Relaxed structures from a DFT study of these cases:
- (benzene)(1,3-cyclohexadiene)ruthenium adsorbed on a full inhibitor layer of acetic acid (bound by AcOH → C2H3O2* + ½ H2; 7.6 per nm²) on bare Ru(0001)
- the reaction [C2H3O2]* + Ru(C6H6)(chd) → [C2H3O2]Ru(C6H6)* + chd (Ru(C6H6)(chd) = (benzene)(1,3-cyclohexadiene)ruthenium) at a full inhibitor layer of acetic acid (bound by AcOH → C2H3O2* + ½ H2; 7.6 per nm²) on bare Ru(0001)
- the reaction Ru(C6H6)(chd) → Ru(chd)* + C6H6* (Ru(C6H6)(chd) = (benzene)(1,3-cyclohexadiene)ruthenium) at a full inhibitor layer of acetic acid (bound by AcOH → C2H3O2* + ½ H2; 7.6 per nm²) on bare Ru(0001)
- the reaction Ru(C6H6)(chd) → C12H13Ru* + H* (by C-H scission; Ru(C6H6)(chd) = (benzene)(1,3-cyclohexadiene)ruthenium) at a full inhibitor layer of acetic acid (bound by AcOH → C2H3O2* + ½ H2; 7.6 per nm²) on bare Ru(0001)
- (benzene)(1,3-cyclohexadiene)ruthenium adsorbed on a full inhibitor layer of acetic acid (bound by AcOH → C2H3O2* + ½ H2; 7.6 per nm²), less one molecule per cell, on bare Ru(0001)
- the reaction Ru(C6H6)(chd) → C12H13Ru* + H* (by C-H scission; Ru(C6H6)(chd) = (benzene)(1,3-cyclohexadiene)ruthenium) at a full inhibitor layer of acetic acid (bound by AcOH → C2H3O2* + ½ H2; 7.6 per nm²), less one molecule per cell, on bare Ru(0001)
- the reaction [C2H3O2]* + Ru(C6H6)(chd) → [C2H3O2]Ru(C6H6)* + chd (Ru(C6H6)(chd) = (benzene)(1,3-cyclohexadiene)ruthenium) at a full inhibitor layer of acetic acid (bound by AcOH → C2H3O2* + ½ H2; 7.6 per nm²), less one molecule per cell, on bare Ru(0001)
- the reaction Ru(C6H6)(chd) → Ru(chd)* + C6H6* (Ru(C6H6)(chd) = (benzene)(1,3-cyclohexadiene)ruthenium) at a full inhibitor layer of acetic acid (bound by AcOH → C2H3O2* + ½ H2; 7.6 per nm²), less one molecule per cell, on bare Ru(0001)

They can include metastable forms and reference structures, such as a clean host or a free molecule. Learned potentials proposed many of the starting structures, and made any amorphous part.

A slab (C30H42O24Ru101, net moment 0.9 μB), relaxed in r2SCAN+rVV10 with the first 50 atoms held:
197
Lattice="13.485 0 0 -6.7425 11.6784 0 0 0 30" pbc="T T F"
Ru 0 1.557 6
Ru 2.697 1.557 6
Ru 5.394 1.557 6
Ru 8.091 1.557 6
Ru 10.788 1.557 6
Ru -1.349 3.893 6
Ru 1.348 3.893 6
Ru 4.045 3.893 6
Ru 6.742 3.893 6
Ru 9.439 3.893 6
Ru -2.697 6.229 6
Ru 0 6.229 6
Ru 2.697 6.229 6
Ru 5.394 6.229 6
Ru 8.091 6.229 6
Ru -4.046 8.564 6
Ru -1.349 8.564 6
Ru 1.348 8.564 6
Ru 4.045 8.564 6
Ru 6.742 8.564 6
Ru -5.394 10.9 6
Ru -2.697 10.9 6
Ru 0 10.9 6
Ru 2.697 10.9 6
Ru 5.394 10.9 6
Ru 1.348 0.779 8.126
Ru 4.045 0.779 8.126
Ru 6.742 0.779 8.126
Ru 9.439 0.779 8.126
Ru 12.136 0.779 8.126
Ru 0 3.114 8.126
Ru 2.697 3.114 8.126
Ru 5.394 3.114 8.126
Ru 8.091 3.114 8.126
Ru 10.788 3.114 8.126
Ru -1.349 5.45 8.126
Ru 1.348 5.45 8.126
Ru 4.045 5.45 8.126
Ru 6.742 5.45 8.126
Ru 9.439 5.45 8.126
Ru -2.697 7.786 8.126
Ru 0 7.786 8.126
Ru 2.697 7.786 8.126
Ru 5.394 7.786 8.126
Ru 8.091 7.786 8.126
Ru -4.046 10.121 8.126
Ru -1.349 10.121 8.126
Ru 1.348 10.121 8.126
Ru 4.045 10.121 8.126
Ru 6.742 10.121 8.126
Ru 0.004 1.561 10.248
Ru 4.052 3.887 10.247
Ru 2.688 6.226 10.242
Ru 5.393 6.227 10.244
Ru 4.048 8.566 10.247
Ru 6.742 8.564 10.245
Ru -5.394 10.896 10.244
Ru 5.395 10.906 10.245
Ru 2.701 1.553 10.257
Ru 5.399 1.554 10.26
Ru 8.092 1.556 10.258
Ru 10.793 1.559 10.261
Ru -1.348 3.891 10.257
Ru 1.351 3.895 10.253
Ru 6.747 3.896 10.266
Ru 9.44 3.887 10.268
Ru -2.707 6.229 10.254
Ru -0.003 6.23 10.252
Ru 8.086 6.226 10.265
Ru -4.045 8.556 10.256
Ru -1.348 8.565 10.258
Ru 1.353 8.567 10.254
Ru -2.698 10.896 10.259
Ru -0.002 10.898 10.258
Ru 2.701 10.902 10.26
Ru 5.411 7.8 12.243
Ru 6.724 10.104 12.25
Ru 1.35 0.74 12.29
Ru 6.774 0.75 12.298
Ru 4.067 0.785 12.301
Ru 9.486 0.79 12.307
Ru 12.145 0.769 12.288
Ru 0.036 3.109 12.292
Ru 2.679 3.119 12.288
Ru 5.39 3.085 12.297
Ru 8.095 3.113 12.304
Ru 10.821 3.137 12.308
Ru -1.37 5.443 12.283
Ru 4.04 5.449 12.266
Ru 9.401 5.432 12.309
Ru 1.337 5.478 12.292
Ru 6.681 5.474 12.321
Ru -2.678 7.796 12.298
Ru 0.028 7.773 12.291
Ru 2.739 7.802 12.283
Ru 8.07 7.798 12.302
Ru -4.079 10.131 12.294
Ru -1.366 10.1 12.302
Ru 1.341 10.136 12.299
Ru 4.072 10.09 12.3
O 12.02 0.723 14.349
O -1.452 5.323 14.342
O 4.085 5.448 14.312
O 8.239 7.729 14.326
O 1.344 0.508 14.375
O 6.947 0.584 14.355
O 9.776 0.839 14.381
O 4.196 0.924 14.378
O 5.31 2.874 14.363
O 0.253 3.072 14.358
O 2.493 3.116 14.359
O 8.118 3.259 14.377
O 11.018 3.326 14.401
O 9.146 5.263 14.394
O 1.29 5.675 14.36
O 0.193 7.631 14.353
O 2.964 7.938 14.364
O -2.554 7.953 14.352
O -1.482 9.926 14.362
O 4.086 9.875 14.405
O -4.269 10.256 14.38
O 1.289 10.3 14.381
O 6.319 5.567 14.459
C 10.908 0.818 14.935
C 4.804 1.874 14.939
C 1.374 3.052 14.931
C -1.935 4.332 14.944
C 8.567 4.289 14.938
C 0.78 6.677 14.927
C -2.03 8.938 14.931
C 0.788 11.312 14.941
C 5.16 5.453 14.956
C 3.507 8.904 14.962
C -4.843 11.218 14.956
H 5.779 7.941 15.35
H 6.545 9.506 15.36
C 7.88 7.844 15.498
C 6.58 8.514 15.817
C 10.95 0.893 16.436
C 4.946 1.819 16.435
C 1.378 2.965 16.431
C 8.362 4.348 16.436
C -1.86 4.39 16.445
C 0.858 6.737 16.427
O 8.639 7.429 16.449
C -2.032 8.943 16.434
C 0.873 11.391 16.439
C 5.012 5.353 16.452
C 3.494 8.848 16.467
C -4.898 11.188 16.461
H 7.44 4.943 16.583
H 11.876 1.371 16.75
H 5.924 2.211 16.712
H -0.817 4.288 16.739
H 3.956 5.389 16.713
H 2.646 0.141 16.848
H 7.507 0.744 16.764
H 4.843 0.795 16.789
H 10.085 1.437 16.812
H 2.214 2.358 16.764
H 0.447 2.531 16.788
H 1.496 3.969 16.844
H 5.425 4.402 16.787
H -2.211 5.37 16.777
H 1.729 6.187 16.781
H -0.045 6.295 16.848
H 0.913 7.772 16.752
H 3.681 7.828 16.801
H -2.751 8.218 16.808
H -1.029 8.687 16.776
H 2.502 9.133 16.815
H -2.271 9.945 16.793
H -4.748 10.173 16.826
H 1.829 11.002 16.778
H -5.85 11.592 16.804
H 4.186 11.559 16.842
H 4.184 2.447 16.898
H 8.197 3.359 16.857
H 11.051 3.593 16.909
H 9.251 4.806 16.908
H 6.411 8.586 16.891
H 4.232 9.524 16.89
H 0.071 10.79 16.873
H 5.561 6.152 16.957
Ru 8.255 6.271 18.056
H 8.006 8.872 19.254
H 5.891 7.535 19.378
C 6.848 7.057 19.546
C 8.051 7.817 19.496
H 6.047 5.041 19.655
C 6.937 5.656 19.713
C -4.161 7.211 19.729
H -3.26 7.81 19.679
H 8.271 3.962 19.939
C 8.208 5.042 19.879
C 9.397 5.816 19.929
H 10.358 5.327 20.037

A slab (C34H47O22Ru101), relaxed in r2SCAN+rVV10 with the first 50 atoms held:
204
Lattice="13.485 0 0 -6.7425 11.6784 0 0 0 30" pbc="T T F"
Ru 0 1.557 6
Ru 2.697 1.557 6
Ru 5.394 1.557 6
Ru 8.091 1.557 6
Ru 10.788 1.557 6
Ru -1.349 3.893 6
Ru 1.348 3.893 6
Ru 4.045 3.893 6
Ru 6.742 3.893 6
Ru 9.439 3.893 6
Ru -2.697 6.229 6
Ru 0 6.229 6
Ru 2.697 6.229 6
Ru 5.394 6.229 6
Ru 8.091 6.229 6
Ru -4.046 8.564 6
Ru -1.349 8.564 6
Ru 1.348 8.564 6
Ru 4.045 8.564 6
Ru 6.742 8.564 6
Ru -5.394 10.9 6
Ru -2.697 10.9 6
Ru 0 10.9 6
Ru 2.697 10.9 6
Ru 5.394 10.9 6
Ru 1.348 0.779 8.126
Ru 4.045 0.779 8.126
Ru 6.742 0.779 8.126
Ru 9.439 0.779 8.126
Ru 12.136 0.779 8.126
Ru 0 3.114 8.126
Ru 2.697 3.114 8.126
Ru 5.394 3.114 8.126
Ru 8.091 3.114 8.126
Ru 10.788 3.114 8.126
Ru -1.349 5.45 8.126
Ru 1.348 5.45 8.126
Ru 4.045 5.45 8.126
Ru 6.742 5.45 8.126
Ru 9.439 5.45 8.126
Ru -2.697 7.786 8.126
Ru 0 7.786 8.126
Ru 2.697 7.786 8.126
Ru 5.394 7.786 8.126
Ru 8.091 7.786 8.126
Ru -4.046 10.121 8.126
Ru -1.349 10.121 8.126
Ru 1.348 10.121 8.126
Ru 4.045 10.121 8.126
Ru 6.742 10.121 8.126
Ru 0.004 1.562 10.248
Ru 2.689 6.226 10.248
Ru 5.389 6.226 10.246
Ru -4.045 8.556 10.248
Ru 4.048 8.565 10.243
Ru 6.746 8.562 10.243
Ru -5.395 10.899 10.244
Ru 5.396 10.907 10.242
Ru 2.702 1.553 10.258
Ru 5.4 1.553 10.262
Ru 8.09 1.555 10.259
Ru 10.79 1.561 10.262
Ru -1.35 3.892 10.258
Ru 1.351 3.897 10.256
Ru 4.052 3.889 10.251
Ru 6.747 3.895 10.262
Ru 9.439 3.89 10.269
Ru -2.705 6.228 10.252
Ru -0.003 6.23 10.254
Ru 8.088 6.227 10.256
Ru -1.351 8.566 10.259
Ru 1.351 8.567 10.254
Ru -2.699 10.895 10.26
Ru -0.004 10.898 10.262
Ru 2.699 10.902 10.259
Ru 5.429 7.802 12.245
Ru 1.35 0.738 12.288
Ru 6.773 0.747 12.307
Ru 4.065 0.783 12.305
Ru 9.484 0.789 12.308
Ru 12.14 0.775 12.289
Ru 0.036 3.11 12.294
Ru 2.678 3.12 12.291
Ru 5.393 3.083 12.301
Ru 8.096 3.124 12.304
Ru 10.818 3.142 12.313
Ru -1.372 5.446 12.282
Ru 4.046 5.45 12.277
Ru 1.337 5.482 12.301
Ru 6.688 5.49 12.313
Ru 9.392 5.452 12.315
Ru -2.705 7.791 12.298
Ru 0.024 7.774 12.29
Ru 2.74 7.806 12.288
Ru 8.066 7.796 12.271
Ru -4.097 10.115 12.292
Ru -1.378 10.093 12.309
Ru 1.343 10.133 12.298
Ru 4.076 10.093 12.29
Ru 6.73 10.088 12.251
O 12.009 0.741 14.347
O -1.453 5.335 14.332
O 4.135 5.465 14.328
O 0.172 7.642 14.344
O 1.326 0.481 14.357
O 6.933 0.547 14.366
O 9.764 0.821 14.375
O 4.18 0.925 14.379
O 5.308 2.87 14.363
O 0.252 3.071 14.358
O 2.49 3.119 14.355
O 8.13 3.311 14.35
O 11.007 3.344 14.407
O 9.116 5.335 14.397
O 6.369 5.647 14.413
O 1.294 5.701 14.374
O -2.663 7.944 14.354
O 3.01 7.944 14.371
O 4.193 9.846 14.374
O -1.54 9.892 14.369
O -4.399 10.164 14.368
O 1.289 10.269 14.371
C 10.895 0.799 14.934
C 4.768 1.888 14.942
C 1.373 3.043 14.932
C -1.918 4.339 14.944
C 8.542 4.345 14.94
C 5.227 5.529 14.946
C 0.78 6.707 14.931
C -2.119 8.922 14.936
C 3.655 8.858 14.947
C -4.966 11.138 14.941
C 0.743 11.251 14.944
C 10.916 0.822 16.435
C 4.849 1.88 16.443
C 1.389 2.918 16.428
C -1.786 4.395 16.439
C 8.354 4.363 16.431
C 5.15 5.477 16.444
C 0.882 6.826 16.425
C 3.85 8.755 16.437
C -2.149 8.94 16.435
C -5.142 11.057 16.429
C 0.728 11.269 16.445
H 5.891 2.01 16.735
H 2.151 2.201 16.721
H 7.526 3.706 16.689
H -0.735 4.532 16.682
H 1.161 7.849 16.675
H 4.88 9.015 16.686
H -6.093 11.507 16.712
H 7.899 0.529 16.797
H 4.468 0.944 16.848
H 11.891 1.147 16.792
H 10.129 1.478 16.806
H 0.419 2.597 16.797
H 4.273 2.716 16.839
H 5.599 4.543 16.775
H -2.329 5.27 16.802
H 8.168 5.374 16.786
H 4.108 5.506 16.758
H 1.618 6.129 16.821
H 3.613 7.756 16.789
H -2.787 8.147 16.816
H -1.132 8.813 16.809
H -2.515 9.908 16.779
H -5.089 10.024 16.764
H 1.284 10.426 16.85
H -0.306 11.214 16.785
H 3.982 11.492 16.804
H 11.331 3.492 16.916
H 1.648 3.885 16.864
H 9.25 3.98 16.918
H 5.714 6.293 16.897
H -0.093 6.626 16.871
H 3.195 9.469 16.938
H -4.342 11.621 16.913
H 7.561 7.588 17.237
C 7.932 7.887 18.212
H 9.614 6.477 18.296
C 9.084 7.283 18.792
H 6.285 9.155 18.752
H 6.374 4.273 18.909
C 7.271 8.822 19.076
H 4.618 6.042 19.171
H -5.194 10.718 19.207
C 6.387 4.928 19.771
C 5.381 5.915 19.929
C -5.423 9.857 19.85
Ru 7.393 6.889 20.02
H -3.252 9.711 19.983
C -4.11 7.745 20.115
C -4.142 9.231 20.413
H 8.154 4.017 20.65
H -3.357 7.182 20.664
H 7.436 10.242 20.66
C 7.385 4.77 20.765
C 5.428 6.794 21.035
H 4.702 7.594 21.112
H -4.081 9.384 21.493
C 7.432 5.666 21.855
C 6.45 6.682 22.01
H 8.248 5.601 22.564
H 6.495 7.368 22.843

A slab (C34H47O22Ru101), relaxed in r2SCAN+rVV10 with the first 50 atoms held:
204
Lattice="13.485 0 0 -6.7425 11.6784 0 0 0 30" pbc="T T F"
Ru 0 1.557 6
Ru 2.697 1.557 6
Ru 5.394 1.557 6
Ru 8.091 1.557 6
Ru 10.788 1.557 6
Ru -1.349 3.893 6
Ru 1.348 3.893 6
Ru 4.045 3.893 6
Ru 6.742 3.893 6
Ru 9.439 3.893 6
Ru -2.697 6.229 6
Ru 0 6.229 6
Ru 2.697 6.229 6
Ru 5.394 6.229 6
Ru 8.091 6.229 6
Ru -4.046 8.564 6
Ru -1.349 8.564 6
Ru 1.348 8.564 6
Ru 4.045 8.564 6
Ru 6.742 8.564 6
Ru -5.394 10.9 6
Ru -2.697 10.9 6
Ru 0 10.9 6
Ru 2.697 10.9 6
Ru 5.394 10.9 6
Ru 1.348 0.779 8.126
Ru 4.045 0.779 8.126
Ru 6.742 0.779 8.126
Ru 9.439 0.779 8.126
Ru 12.136 0.779 8.126
Ru 0 3.114 8.126
Ru 2.697 3.114 8.126
Ru 5.394 3.114 8.126
Ru 8.091 3.114 8.126
Ru 10.788 3.114 8.126
Ru -1.349 5.45 8.126
Ru 1.348 5.45 8.126
Ru 4.045 5.45 8.126
Ru 6.742 5.45 8.126
Ru 9.439 5.45 8.126
Ru -2.697 7.786 8.126
Ru 0 7.786 8.126
Ru 2.697 7.786 8.126
Ru 5.394 7.786 8.126
Ru 8.091 7.786 8.126
Ru -4.046 10.121 8.126
Ru -1.349 10.121 8.126
Ru 1.348 10.121 8.126
Ru 4.045 10.121 8.126
Ru 6.742 10.121 8.126
Ru 2.688 6.226 10.249
Ru -4.049 8.557 10.243
Ru 4.049 8.567 10.245
Ru 6.742 8.56 10.243
Ru -2.694 10.9 10.246
Ru 0.009 1.559 10.257
Ru 2.702 1.556 10.256
Ru 5.399 1.553 10.26
Ru 8.09 1.555 10.259
Ru 10.79 1.562 10.262
Ru -1.348 3.89 10.259
Ru 1.35 3.898 10.258
Ru 4.051 3.89 10.252
Ru 6.747 3.896 10.261
Ru 9.44 3.89 10.269
Ru -2.704 6.228 10.253
Ru -0.003 6.232 10.256
Ru 5.389 6.225 10.251
Ru 8.09 6.225 10.255
Ru -1.349 8.564 10.257
Ru 1.349 8.567 10.255
Ru -5.399 10.899 10.25
Ru -0.002 10.897 10.263
Ru 2.699 10.904 10.26
Ru 5.401 10.903 10.251
Ru 5.414 7.79 12.246
Ru -4.055 10.108 12.241
Ru 1.359 0.728 12.299
Ru 6.77 0.75 12.305
Ru 4.059 0.781 12.303
Ru 9.481 0.794 12.308
Ru 12.134 0.782 12.291
Ru 0.035 3.108 12.3
Ru 2.676 3.121 12.292
Ru 5.392 3.085 12.299
Ru 8.093 3.126 12.3
Ru 10.819 3.141 12.314
Ru -1.372 5.444 12.283
Ru 4.043 5.45 12.279
Ru 1.333 5.485 12.306
Ru 6.689 5.487 12.313
Ru 9.393 5.455 12.313
Ru -2.717 7.796 12.294
Ru 0.016 7.779 12.292
Ru 2.735 7.806 12.288
Ru 8.083 7.791 12.265
Ru -1.382 10.098 12.304
Ru 1.342 10.135 12.3
Ru 4.065 10.098 12.285
Ru 6.766 10.1 12.294
O 11.998 0.76 14.349
O 8.134 3.313 14.342
O -1.463 5.343 14.336
O 4.131 5.473 14.329
O 0.13 7.648 14.347
O 1.384 0.392 14.375
O 6.925 0.559 14.361
O 9.753 0.833 14.382
O 4.179 0.931 14.37
O 5.304 2.879 14.361
O 0.253 3.048 14.37
O 2.491 3.121 14.354
O 11.005 3.349 14.41
O 9.123 5.336 14.393
O 1.273 5.716 14.38
O 6.362 5.689 14.422
O 2.991 7.948 14.373
O -2.777 8.006 14.365
O -1.612 9.929 14.376
O 4.135 9.874 14.351
O 7.05 10.099 14.374
O 1.265 10.272 14.377
C 10.884 0.814 14.939
C 4.761 1.894 14.936
C 1.378 3.03 14.937
C 8.579 4.331 14.936
C -1.94 4.353 14.949
C 0.74 6.713 14.935
C 3.611 8.888 14.937
C -2.216 8.978 14.946
C 0.724 11.26 14.945
C 5.218 5.569 14.952
C -5.857 11.064 14.952
C 10.927 0.839 16.44
C 4.826 1.886 16.438
C 1.412 2.884 16.431
C 8.431 4.304 16.427
C -1.85 4.427 16.447
C 0.812 6.825 16.432
C 3.804 8.829 16.427
C -2.297 9.024 16.444
C -5.739 10.994 16.448
C 0.691 11.281 16.445
C 5.119 5.541 16.452
H 7.366 4.304 16.644
H 4.844 9.073 16.649
H 5.861 2.039 16.745
H 2.089 2.073 16.687
H -0.797 4.461 16.724
H 1.129 7.835 16.69
H 7.795 0.568 16.801
H 4.452 0.945 16.838
H 10.015 1.271 16.845
H 11.798 1.405 16.768
H 0.421 2.669 16.823
H 4.224 2.709 16.824
H 8.85 3.37 16.81
H 5.389 4.54 16.787
H -2.31 5.36 16.777
H 4.091 5.732 16.752
H 1.505 6.095 16.846
H 3.547 7.85 16.82
H -2.959 8.246 16.818
H -2.658 10.005 16.758
H 7.667 9.965 16.792
H -0.344 11.166 16.769
H -4.795 11.433 16.77
H 4.287 11.494 16.804
H 11.156 3.58 16.928
H 1.798 3.805 16.875
H 8.897 5.159 16.909
H 5.802 6.249 16.92
H -0.183 6.669 16.85
H -1.295 8.89 16.855
H 3.174 9.582 16.902
H 1.288 10.474 16.863
H -6.551 11.577 16.888
H 7.846 7.105 17.195
C 7.982 7.521 18.189
H 5.945 8.314 18.438
H 6.675 3.815 18.636
H -3.581 6.647 18.579
C 6.934 8.205 18.871
C 9.162 7.337 18.981
H -3.137 9.129 19.162
C 6.812 4.332 19.577
H 8.928 3.884 19.694
H 4.771 5.064 19.674
C -3.747 8.474 19.799
Ru 7.453 6.46 19.965
H -4.898 10.3 20.115
C 8.087 4.358 20.186
C 5.737 5.037 20.165
C 7.273 8.599 20.204
H -3.068 8.059 20.549
C -4.875 9.263 20.475
H 6.452 8.951 20.825
C 8.279 5.017 21.436
C 5.935 5.73 21.384
H -4.714 9.318 21.554
H 5.128 6.309 21.814
H 9.258 5.038 21.895
C 7.201 5.694 22.033
H 7.35 6.244 22.954

A slab (C34H47O22Ru101), relaxed in r2SCAN+rVV10 with the first 50 atoms held:
204
Lattice="13.485 0 0 -6.7425 11.6784 0 0 0 30" pbc="T T F"
Ru 0 1.557 6
Ru 2.697 1.557 6
Ru 5.394 1.557 6
Ru 8.091 1.557 6
Ru 10.788 1.557 6
Ru -1.349 3.893 6
Ru 1.348 3.893 6
Ru 4.045 3.893 6
Ru 6.742 3.893 6
Ru 9.439 3.893 6
Ru -2.697 6.229 6
Ru 0 6.229 6
Ru 2.697 6.229 6
Ru 5.394 6.229 6
Ru 8.091 6.229 6
Ru -4.046 8.564 6
Ru -1.349 8.564 6
Ru 1.348 8.564 6
Ru 4.045 8.564 6
Ru 6.742 8.564 6
Ru -5.394 10.9 6
Ru -2.697 10.9 6
Ru 0 10.9 6
Ru 2.697 10.9 6
Ru 5.394 10.9 6
Ru 1.348 0.779 8.126
Ru 4.045 0.779 8.126
Ru 6.742 0.779 8.126
Ru 9.439 0.779 8.126
Ru 12.136 0.779 8.126
Ru 0 3.114 8.126
Ru 2.697 3.114 8.126
Ru 5.394 3.114 8.126
Ru 8.091 3.114 8.126
Ru 10.788 3.114 8.126
Ru -1.349 5.45 8.126
Ru 1.348 5.45 8.126
Ru 4.045 5.45 8.126
Ru 6.742 5.45 8.126
Ru 9.439 5.45 8.126
Ru -2.697 7.786 8.126
Ru 0 7.786 8.126
Ru 2.697 7.786 8.126
Ru 5.394 7.786 8.126
Ru 8.091 7.786 8.126
Ru -4.046 10.121 8.126
Ru -1.349 10.121 8.126
Ru 1.348 10.121 8.126
Ru 4.045 10.121 8.126
Ru 6.742 10.121 8.126
Ru 0.003 1.563 10.246
Ru 2.701 1.551 10.25
Ru 5.401 1.554 10.249
Ru 4.051 3.887 10.233
Ru -0.008 6.229 10.249
Ru 2.685 6.225 10.231
Ru 5.396 6.235 10.245
Ru 1.347 8.565 10.246
Ru 4.046 8.569 10.246
Ru 5.393 10.907 10.249
Ru 8.092 1.555 10.253
Ru 10.795 1.559 10.257
Ru -1.345 3.893 10.255
Ru 1.35 3.895 10.25
Ru 6.753 3.897 10.258
Ru 9.441 3.886 10.266
Ru -2.709 6.232 10.262
Ru 8.096 6.233 10.271
Ru -4.05 8.556 10.261
Ru -1.354 8.564 10.256
Ru 6.755 8.556 10.256
Ru -5.394 10.893 10.257
Ru -2.702 10.896 10.261
Ru -0.007 10.896 10.253
Ru 2.697 10.903 10.253
Ru 4.033 5.451 12.239
Ru 6.776 0.747 12.289
Ru 1.352 0.752 12.277
Ru 4.08 0.795 12.292
Ru 9.488 0.79 12.299
Ru 12.141 0.774 12.292
Ru 0.045 3.111 12.298
Ru 2.69 3.118 12.276
Ru 5.4 3.092 12.273
Ru 8.097 3.1 12.301
Ru 10.832 3.132 12.3
Ru -1.368 5.442 12.288
Ru 6.643 5.44 12.335
Ru 9.452 5.395 12.347
Ru 1.335 5.481 12.285
Ru -2.697 7.8 12.31
Ru 0.021 7.768 12.284
Ru 2.725 7.799 12.269
Ru 5.398 7.791 12.257
Ru -4.068 10.145 12.321
Ru -1.368 10.098 12.297
Ru 1.332 10.134 12.286
Ru 4.038 10.1 12.284
Ru 6.726 10.118 12.275
Ru 8.032 7.884 12.415
H 8.057 6.303 13.099
H 5.997 9.768 14.219
O 1.383 0.591 14.326
O 6.97 0.575 14.343
O 5.359 2.911 14.322
O 2.545 3.143 14.339
O 4.056 5.465 14.261
O 1.294 5.684 14.347
O 0.181 7.626 14.346
O 2.94 7.923 14.336
O 12.017 0.709 14.351
O 9.774 0.846 14.367
O 4.285 0.952 14.359
O 0.305 3.104 14.368
O 8.119 3.184 14.373
O 11.09 3.277 14.38
O 9.263 5.106 14.436
O -1.438 5.303 14.352
O 6.29 5.461 14.43
O -2.562 7.958 14.362
C 7.576 8.251 14.439
O -1.437 9.901 14.357
O 3.959 9.912 14.371
O 1.277 10.278 14.359
O -4.098 10.427 14.416
C 10.902 0.824 14.931
C 4.902 1.898 14.914
C 1.432 3.138 14.929
C -1.903 4.293 14.942
C 5.126 5.378 14.916
C 0.772 6.675 14.922
C -1.953 8.904 14.931
C 3.436 8.913 14.936
C 6.718 9.262 14.88
C 0.804 11.299 14.928
C -4.629 11.438 14.939
C 8.609 4.169 14.978
H 8.938 6.791 15.265
C 8.33 7.651 15.483
C 6.7 9.741 16.211
C 2.344 0.083 16.384
C 10.927 0.941 16.429
H 2.872 1.027 16.408
C 5.14 1.838 16.397
C 1.454 3.219 16.429
C -1.867 4.328 16.443
C 4.951 5.246 16.385
C 0.843 6.72 16.421
C -1.83 8.844 16.425
C 3.466 8.848 16.428
H 6.048 10.576 16.438
C 0.927 11.391 16.421
C 8.389 4.255 16.462
H 6.148 2.201 16.591
H 7.42 4.73 16.613
H 3.898 5.12 16.63
H 7.936 0.732 16.694
H 1.178 4.231 16.717
H 4.107 8.01 16.735
H -0.854 9.218 16.722
H 5.025 0.823 16.764
H 11.9 1.3 16.758
H 10.137 1.614 16.757
H 2.448 3.02 16.816
H -0.857 4.092 16.771
H 5.54 4.427 16.785
H -2.12 5.331 16.786
H 0.056 6.09 16.834
H 1.811 6.351 16.758
H 0.679 7.733 16.776
H -1.968 7.823 16.774
C 8.46 8.215 16.757
H 2.472 8.652 16.818
H 1.676 10.697 16.789
H 1.392 0.223 16.891
H 0.737 2.521 16.858
H 4.439 2.49 16.92
H 8.371 3.262 16.91
H 10.942 3.599 16.875
H 9.132 4.884 16.942
H 5.322 6.178 16.869
H -2.596 9.477 16.873
H 3.874 9.755 16.857
H -3.811 11.002 16.885
H -0.034 11.157 16.879
H 3.994 11.644 16.878
C 7.692 9.346 17.147
H -4.258 7.832 17.419
Ru 6.405 7.76 17.632
H -5.536 9.95 18.007
H 4.014 7.037 19.01
H 4.687 9.471 19.02
H 5.974 5.36 19.112
C 6.119 6.426 19.249
H 8.262 6.378 19.179
C 5.037 7.355 19.192
C 5.452 8.727 19.243
C 7.409 7.038 19.338
H -4.905 8.7 19.994
H 6.803 10.176 20.067
C 7.661 8.186 20.293
C 6.469 9.158 20.284
H 7.849 7.797 21.302
H 5.99 9.202 21.27
